Relaxed structures: P63/mmc Ti(0001) on F-43m ZnS(111)A

7 cells of Ti(0001) on 4 of ZnS(111)A, with [1-540] along [10-1]; the film is strained by −2.0% and −2.0% in the plane and +1.3% along its normal. The learned potential PET-MAD placed the film on the substrate, for up to three pairs of terminations. DFT then relaxed up to 6 Å on each side of the interface, with the rest of the substrate held and the rest of the film rigid, and the same atoms of each slab alone.

The interface (S32Ti35Zn32), relaxed in r2SCAN+rVV10:
99
Lattice="7.595 0 0 -3.7975 6.5775 0 0 0 48" pbc="T T F"
S 1.9 1.062 6.781
S -0.032 4.409 6.784
S 3.834 4.409 6.782
Zn 0.385 2.419 7.715
Zn 3.415 2.419 7.713
Zn 1.9 5.043 7.714
Zn -1.897 5.488 7.656
S -0.017 2.185 9.979
S 3.81 2.186 9.978
S -1.898 5.483 10.001
S 1.898 5.5 9.978
Zn -1.901 3.311 10.757
Zn 1.896 3.291 10.77
Zn -3.78 6.568 10.758
Zn -0.018 6.57 10.757
S 0 0 13.086
S 3.798 0 13.086
S -1.899 3.289 13.086
S 1.899 3.289 13.086
Zn 1.899 1.096 13.862
Zn 5.696 1.096 13.862
Zn 0 4.385 13.862
Zn 3.797 4.385 13.862
S 1.899 1.096 16.187
S 5.696 1.096 16.187
S 0 4.385 16.187
S 3.797 4.385 16.187
Zn 0 2.192 16.962
Zn 3.797 2.192 16.962
Zn -1.899 5.481 16.962
Zn 1.899 5.481 16.962
S 0 2.192 19.288
S 3.797 2.192 19.288
S -1.899 5.481 19.288
S 1.899 5.481 19.288
Zn 0 0 20.063
Zn 3.798 0 20.063
Zn -1.899 3.289 20.063
Zn 1.899 3.289 20.063
S 0 0 22.388
S 3.798 0 22.388
S -1.899 3.289 22.388
S 1.899 3.289 22.388
Zn 1.899 1.096 23.163
Zn 5.696 1.096 23.163
Zn 0 4.385 23.163
Zn 3.797 4.385 23.163
S 1.896 1.079 25.517
S 5.685 1.117 25.469
S -0.029 4.37 25.486
S 3.837 4.376 25.488
Zn 1.902 5.482 26.107
Zn -0.007 2.177 26.275
Zn 3.79 2.187 26.279
Zn -1.89 5.482 26.369
S 1.916 5.443 28.38
S -0.112 2.127 28.609
S 3.822 2.182 28.639
S -1.86 5.452 28.723
Zn 1.823 3.247 29
Zn 3.585 6.486 29.594
Zn 0.291 6.551 29.581
Zn 5.675 3.219 29.83
Ti -1.843 5.972 31.115
Ti 3.371 1.972 31.377
S 1.804 3.782 31.383
Ti 0.532 1.783 31.492
Ti 5.803 0.952 31.986
Ti 3.464 5.213 32.202
Ti 0.491 5.574 32.206
Ti -1.793 3.565 32.42
Ti 1.273 0.256 33.838
Ti 1.603 3.186 33.882
Ti 3.933 1.205 34.076
Ti -0.878 1.994 34.38
Ti 2.129 5.875 34.438
Ti 4.287 3.984 34.498
Ti -0.55 4.949 34.538
Ti 5.481 0.834 36.655
Ti 0.598 1.773 36.655
Ti 3.311 2.713 36.655
Ti -1.571 3.653 36.655
Ti 1.141 4.592 36.655
Ti 3.853 5.532 36.655
Ti -1.029 6.472 36.655
Ti 1.14 0.203 39.041
Ti 3.853 1.143 39.041
Ti -1.03 2.083 39.041
Ti 1.683 3.022 39.041
Ti 4.395 3.962 39.041
Ti -0.487 4.902 39.041
Ti 2.225 5.841 39.041
Ti 5.479 0.828 41.239
Ti 0.597 1.767 41.239
Ti 3.309 2.707 41.239
Ti -1.573 3.647 41.239
Ti 1.139 4.586 41.239
Ti 3.852 5.526 41.239
Ti -1.031 6.466 41.239

The strained slab of P63/mmc Ti(0001) alone (Ti35), relaxed in r2SCAN+rVV10:
35
Lattice="7.595 0 0 -3.7975 6.5775 0 0 0 22.4" pbc="T T F"
Ti 5.473 0.786 6.613
Ti 0.591 1.727 6.61
Ti 3.303 2.667 6.609
Ti -1.579 3.607 6.611
Ti 1.134 4.545 6.611
Ti 3.845 5.486 6.61
Ti -1.038 6.426 6.611
Ti 1.133 0.162 8.798
Ti 3.846 1.103 8.799
Ti -1.036 2.042 8.798
Ti 1.676 2.98 8.798
Ti 4.388 3.921 8.797
Ti -0.493 4.861 8.798
Ti 2.219 5.799 8.799
Ti 5.474 0.787 11.2
Ti 0.592 1.726 11.2
Ti 3.304 2.666 11.2
Ti -1.578 3.606 11.2
Ti 1.134 4.545 11.2
Ti 3.847 5.485 11.2
Ti -1.036 6.425 11.2
Ti 1.134 0.156 13.585
Ti 3.846 1.096 13.585
Ti -1.036 2.036 13.585
Ti 1.676 2.975 13.585
Ti 4.389 3.915 13.585
Ti -0.494 4.855 13.585
Ti 2.219 5.794 13.585
Ti 5.473 0.781 15.784
Ti 0.59 1.72 15.784
Ti 3.303 2.66 15.784
Ti -1.58 3.6 15.784
Ti 1.133 4.539 15.784
Ti 3.845 5.479 15.784
Ti -1.037 6.419 15.784

The interface (S32Ti35Zn32), relaxed in r2SCAN+rVV10:
99
Lattice="7.595 0 0 -3.7975 6.5775 0 0 0 48" pbc="T T F"
Zn -0.002 6.574 6.915
S 3.798 4.388 7.649
S 1.969 1.057 7.733
S 5.622 1.058 7.726
S 0.003 4.468 7.746
Zn -0.002 2.191 8.317
Zn 3.796 2.352 8.629
Zn -2.036 5.405 8.634
Zn 2.04 5.409 8.631
S 0 2.194 10.724
S 3.797 2.2 10.927
S -1.904 5.479 10.933
S 1.905 5.481 10.929
Zn 0.001 0.033 11.643
Zn 3.798 0.003 11.649
Zn -1.873 3.274 11.642
Zn 1.873 3.276 11.641
S 0 0 13.968
S 3.798 0 13.968
S -1.899 3.289 13.968
S 1.899 3.289 13.968
Zn 1.899 1.096 14.743
Zn 5.696 1.096 14.743
Zn 0 4.385 14.743
Zn 3.797 4.385 14.743
S 1.899 1.096 17.069
S 5.696 1.096 17.069
S 0 4.385 17.069
S 3.797 4.385 17.069
Zn 0 2.192 17.844
Zn 3.797 2.192 17.844
Zn -1.899 5.481 17.844
Zn 1.899 5.481 17.844
S 0 2.192 20.17
S 3.797 2.192 20.17
S -1.899 5.481 20.17
S 1.899 5.481 20.17
Zn 0 0 20.945
Zn 3.798 0 20.945
Zn -1.899 3.289 20.945
Zn 1.899 3.289 20.945
S 0 0 23.27
S 3.798 0 23.27
S -1.899 3.289 23.27
S 1.899 3.289 23.27
Zn 1.899 1.096 24.045
Zn 5.696 1.096 24.045
Zn 0 4.385 24.045
Zn 3.797 4.385 24.045
S 1.905 1.138 26.363
S 5.662 1.081 26.363
S 0.001 4.38 26.424
S 3.833 4.352 26.36
Zn -0.033 2.15 27.136
Zn -1.916 5.529 27.114
Zn 1.952 5.469 27.111
Zn 3.8 2.186 27.205
S 2.258 5.438 29.422
S -2.038 5.798 29.43
S -0.201 1.907 29.461
S 3.806 2.167 29.605
Zn 1.569 3.324 30.019
Zn -1.703 3.577 30.02
Zn 0.149 6.178 30.029
Ti -3.779 6.554 31.344
Ti 2.59 1.123 31.732
Ti 5.324 1.619 31.715
Ti 3.529 3.719 31.764
Ti 0.197 2.795 32.094
Ti -1.441 4.993 32.121
Ti 1.301 5.313 32.118
Ti 4.216 0.593 34.067
Ti -0.686 1.37 34.103
Ti 2.239 2.619 34.074
Ti 5.005 3.308 34.087
Ti 2.971 5.241 34.121
Ti -2.207 6.47 34.127
Ti 0.024 4.363 34.337
Ti 2.737 0.919 36.51
Ti 5.45 1.858 36.51
Ti 0.567 2.798 36.51
Ti 3.28 3.738 36.51
Ti -1.603 4.677 36.51
Ti 1.11 5.617 36.51
Ti -3.773 6.556 36.51
Ti 4.368 0.603 38.895
Ti -0.515 1.542 38.895
Ti 2.198 2.482 38.895
Ti 4.91 3.422 38.895
Ti 0.028 4.361 38.895
Ti 2.74 5.301 38.895
Ti -2.142 6.241 38.895
Ti 2.742 0.914 41.094
Ti 5.454 1.854 41.094
Ti 0.572 2.794 41.094
Ti 3.284 3.733 41.094
Ti -1.598 4.673 41.094
Ti 1.114 5.613 41.094
Ti -3.768 6.552 41.094
